Relaxed structures: Fm-3m NbN(100) on I4/m Nb5Se4(110)

10 cells of NbN(100) on 4 of Nb5Se4(110), with [01-3] along [001]; the film is strained by +0.6% and −1.1% in the plane and +0.4% along its normal. The learned potential PET-MAD placed the film on the substrate, for up to three pairs of terminations. DFT then relaxed up to 6 Å on each side of the interface, with the rest of the substrate held and the rest of the film rigid, and the same atoms of each slab alone.

The interface (60 N, 100 Nb and 32 Se atoms), relaxed in r2SCAN+rVV10:
192
Lattice="-6.8886 0 0 0 -14.0067 0 0 0 38.4" pbc="T T F"
Se -3.445 -8.496 6.538
Se 0 -8.496 6.538
Se -5.167 -1.493 6.538
Se -1.722 -1.493 6.538
Nb -3.444 -13.512 6.968
Nb 0 -13.512 6.968
Nb -5.166 -6.509 6.968
Nb -1.722 -6.509 6.968
Se -5.165 -11.56 7.234
Se -1.721 -11.56 7.234
Se -6.887 -4.557 7.234
Se -3.443 -4.557 7.234
Nb -5.165 -9.305 8.482
Nb -1.721 -9.305 8.482
Nb -6.887 -2.301 8.482
Nb -3.443 -2.301 8.482
Nb -6.888 -7.063 8.951
Nb -3.443 -7.063 8.951
Nb -5.166 -0.059 8.951
Nb -1.721 -0.059 8.951
Nb -3.444 -11.764 9.333
Nb 0 -11.764 9.333
Nb -5.166 -4.76 9.333
Nb -1.722 -4.76 9.333
Se -3.444 -9.415 10.526
Se 0 -9.415 10.526
Se -5.166 -2.411 10.526
Se -1.722 -2.411 10.526
Nb -5.166 -7.485 11.15
Nb -1.722 -7.485 11.15
Nb -3.444 -0.481 11.15
Nb 0 -0.481 11.15
Se -5.166 -12.44 11.278
Se -1.722 -12.44 11.278
Se -3.444 -5.437 11.278
Se 0 -5.437 11.278
Se -5.166 -8.57 13.519
Se -1.722 -8.57 13.519
Se -3.444 -1.567 13.519
Se 0 -1.567 13.519
Nb -5.166 -13.525 13.646
Nb -1.722 -13.525 13.646
Nb -3.444 -6.522 13.646
Nb 0 -6.522 13.646
Se -6.886 -11.614 14.34
Se -3.441 -11.588 14.277
Se -1.731 -4.574 14.297
Se -5.175 -4.612 14.385
Nb -3.489 -9.216 15.427
Nb -6.867 -9.239 15.452
Nb -5.197 -2.192 15.468
Nb -1.655 -2.201 15.464
Nb -1.718 -6.977 15.836
Nb -6.853 -13.957 15.937
Nb -3.419 -13.956 15.86
Nb -5.214 -6.991 15.899
Nb -1.779 -11.73 16.325
Nb -5.103 -11.646 16.336
Nb -3.369 -4.737 16.366
Nb -0.109 -4.674 16.393
Se -1.739 -9.403 17.467
Se -3.375 -2.366 17.468
Se -5.239 -9.221 17.614
Se -6.874 -2.239 17.605
Nb -3.295 -7.38 17.966
Se -6.792 -12.464 18.25
Se -5.25 -5.574 18.21
Nb -4.856 -0.383 18.236
Nb -1.83 -0.269 18.157
Se -3.463 -12.13 18.356
Nb -0.398 -7.445 18.429
Se -1.77 -5.205 18.363
N -4.934 -1.372 20.131
N -0.632 -7.006 20.592
N -6.318 -4.102 20.649
N -0.86 -0.099 20.594
N -1.974 -9.936 20.666
N -2.136 -2.77 20.781
N -6.12 -11.22 20.936
Nb -3.97 -10.47 20.946
Nb -0.021 -9.23 20.885
N -4.814 -8.411 20.909
Nb -2.631 -7.841 20.85
Nb -5.528 -6.138 20.894
N -3.484 -5.531 20.946
Nb -4.282 -3.383 20.938
Nb -6.846 -2.03 20.86
Nb -3.024 -0.786 20.887
Nb -5.62 -13.334 20.959
Nb -1.322 -12.071 20.98
Nb -1.485 -4.784 20.968
N -3.45 -12.667 21.09
Nb -0.683 -6.975 22.814
Nb -0.663 -13.975 22.883
Nb -2.092 -9.716 22.926
Nb -6.187 -4.279 22.86
Nb -4.853 -1.386 22.936
Nb -2.109 -2.876 22.995
N -0.027 -2.124 23.009
N -5.456 -13.271 23.149
N -1.327 -11.807 23.094
Nb -6.128 -11.1 23.14
N -4.038 -10.626 23.079
N -0.029 -9.025 23.054
Nb -4.795 -8.544 23.053
N -2.787 -7.669 23.104
N -5.465 -6.363 23.087
Nb -3.329 -5.618 23.061
N -4.176 -3.533 23.092
N -2.703 -0.785 23.059
Nb -3.312 -12.716 23.201
N -1.29 -4.919 23.182
N -0.636 -7.115 25.13
N -4.72 -1.343 25.144
N -6.296 -4.261 25.177
N -0.643 -0.128 25.153
N -3.605 -12.491 25.349
Nb -1.467 -12.041 25.288
N -6.268 -11.362 25.308
Nb -4.284 -10.372 25.287
N -2.059 -9.803 25.252
Nb -6.726 -9.192 25.308
N -4.743 -8.226 25.267
Nb -2.678 -7.524 25.336
Nb -5.646 -6.252 25.346
N -3.597 -5.505 25.263
Nb -1.475 -5.05 25.332
Nb -4.269 -3.388 25.35
N -2.063 -2.802 25.283
Nb -6.742 -2.195 25.342
Nb -2.685 -0.522 25.302
Nb -5.582 -13.449 25.358
Nb -0.69 -13.993 27.465
N -5.512 -13.293 27.465
Nb -3.446 -12.593 27.465
N -1.379 -11.892 27.465
Nb -6.201 -11.192 27.465
N -4.135 -10.492 27.465
Nb -2.068 -9.791 27.465
N -0.001 -9.091 27.465
Nb -4.823 -8.391 27.465
N -2.757 -7.69 27.465
Nb -0.69 -6.99 27.465
N -5.512 -6.29 27.465
Nb -3.446 -5.589 27.465
N -1.379 -4.889 27.465
Nb -6.201 -4.189 27.465
N -4.135 -3.488 27.465
Nb -2.068 -2.788 27.465
N -0.001 -2.088 27.465
Nb -4.823 -1.387 27.465
N -2.757 -0.687 27.465
N -0.686 -13.987 29.63
N -3.441 -12.587 29.63
N -6.197 -11.186 29.63
N -2.064 -9.785 29.63
N -4.819 -8.385 29.63
N -0.686 -6.984 29.63
N -3.441 -5.583 29.63
N -6.197 -4.183 29.63
N -2.064 -2.782 29.63
N -4.819 -1.381 29.63
Nb -5.508 -13.286 29.822
Nb -1.375 -11.885 29.822
Nb -4.13 -10.484 29.822
Nb -6.885 -9.084 29.822
Nb -2.752 -7.683 29.822
Nb -5.508 -6.282 29.822
Nb -1.375 -4.882 29.822
Nb -4.13 -3.481 29.822
Nb -6.885 -2.08 29.822
Nb -2.752 -0.68 29.822
Nb -0.688 -13.992 31.745
Nb -3.443 -12.591 31.745
Nb -6.199 -11.191 31.745
Nb -2.066 -9.79 31.745
Nb -4.821 -8.389 31.745
Nb -0.688 -6.989 31.745
Nb -3.443 -5.588 31.745
Nb -6.199 -4.187 31.745
Nb -2.066 -2.787 31.745
Nb -4.821 -1.386 31.745
N -5.509 -13.292 32.023
N -1.376 -11.891 32.023
N -4.131 -10.491 32.023
N -6.887 -9.09 32.023
N -2.753 -7.689 32.023
N -5.509 -6.288 32.023
N -1.376 -4.888 32.023
N -4.131 -3.487 32.023
N -6.887 -2.086 32.023
N -2.753 -0.686 32.023

The strained slab of Fm-3m NbN(100) alone (60 N and 60 Nb atoms), relaxed in r2SCAN+rVV10:
120
Lattice="-6.8886 0 0 0 -14.0067 0 0 0 25.6" pbc="T T F"
N -0.66 -13.822 6.999
N -3.464 -12.421 7.034
N -2.01 -9.659 7.048
N -6.206 -4.007 7.039
N -6.184 -11.025 7.128
N -4.819 -8.215 7.092
N -0.709 -6.824 7.16
N -3.402 -5.473 7.207
N -2.101 -2.614 7.154
N -4.786 -1.249 7.169
Nb -5.502 -13.123 7.426
Nb -1.398 -11.762 7.393
Nb -4.086 -10.309 7.435
Nb -6.851 -8.909 7.447
Nb -2.761 -7.634 7.448
Nb -0.001 -1.897 7.441
Nb -2.715 -0.463 7.43
Nb -5.517 -6.08 7.47
Nb -1.336 -4.67 7.451
Nb -4.173 -3.396 7.452
Nb -0.69 -13.877 9.329
Nb -3.458 -12.541 9.372
Nb -6.157 -11.093 9.404
Nb -2.045 -9.599 9.363
Nb -4.841 -8.305 9.433
Nb -0.627 -6.971 9.436
Nb -6.214 -4.082 9.395
Nb -2.076 -2.789 9.44
Nb -4.843 -1.141 9.424
N -1.39 -11.752 9.485
N -4.076 -10.4 9.54
N -2.779 -7.486 9.527
Nb -3.421 -5.312 9.465
N -4.209 -3.231 9.539
N -2.723 -0.628 9.543
N -5.551 -13.134 9.579
N -6.863 -9.065 9.579
N -5.459 -6.171 9.569
N -1.318 -4.883 9.555
N -0.011 -1.978 9.55
N -0.617 -13.788 11.559
N -3.427 -12.397 11.61
N -6.179 -10.988 11.648
N -2.021 -9.775 11.611
N -6.273 -3.91 11.616
N -4.862 -8.168 11.668
N -0.675 -6.763 11.666
N -3.37 -5.565 11.692
N -2.121 -2.612 11.669
N -4.783 -1.262 11.692
Nb -5.453 -13.068 11.831
Nb -1.34 -11.813 11.788
Nb -4.104 -10.24 11.789
Nb -0.08 -8.852 11.811
Nb -2.687 -7.694 11.768
Nb -5.494 -5.969 11.789
Nb -1.378 -4.671 11.794
Nb -4.177 -3.472 11.764
Nb -0.052 -1.804 11.8
Nb -2.683 -0.479 11.802
Nb -0.682 -13.97 13.91
N -5.504 -13.27 13.91
Nb -3.438 -12.569 13.91
N -1.371 -11.869 13.91
Nb -6.193 -11.169 13.91
N -4.127 -10.468 13.91
Nb -2.06 -9.768 13.91
N -6.882 -9.068 13.91
Nb -4.816 -8.367 13.91
N -2.749 -7.667 13.91
Nb -0.682 -6.966 13.91
N -5.504 -6.266 13.91
Nb -3.438 -5.566 13.91
N -1.371 -4.865 13.91
Nb -6.193 -4.165 13.91
N -4.127 -3.465 13.91
Nb -2.06 -2.764 13.91
N -6.882 -2.064 13.91
Nb -4.816 -1.364 13.91
N -2.749 -0.663 13.91
N -0.678 -13.964 16.074
N -3.433 -12.563 16.074
N -6.189 -11.162 16.074
N -2.056 -9.762 16.074
N -4.811 -8.361 16.074
N -0.678 -6.96 16.074
N -3.433 -5.56 16.074
N -6.189 -4.159 16.074
N -2.056 -2.758 16.074
N -4.811 -1.358 16.074
Nb -5.5 -13.262 16.267
Nb -1.367 -11.861 16.267
Nb -4.122 -10.461 16.267
Nb -6.878 -9.06 16.267
Nb -2.744 -7.659 16.267
Nb -5.5 -6.259 16.267
Nb -1.367 -4.858 16.267
Nb -4.122 -3.458 16.267
Nb -6.878 -2.057 16.267
Nb -2.744 -0.656 16.267
Nb -0.68 -13.969 18.189
Nb -3.435 -12.568 18.189
Nb -6.191 -11.167 18.189
Nb -2.058 -9.767 18.189
Nb -4.813 -8.366 18.189
Nb -0.68 -6.965 18.189
Nb -3.435 -5.564 18.189
Nb -6.191 -4.164 18.189
Nb -2.058 -2.763 18.189
Nb -4.813 -1.363 18.189
N -5.501 -13.268 18.468
N -1.368 -11.868 18.468
N -4.123 -10.467 18.468
N -6.879 -9.066 18.468
N -2.745 -7.666 18.468
N -5.501 -6.265 18.468
N -1.368 -4.864 18.468
N -4.123 -3.464 18.468
N -6.879 -2.063 18.468
N -2.745 -0.662 18.468
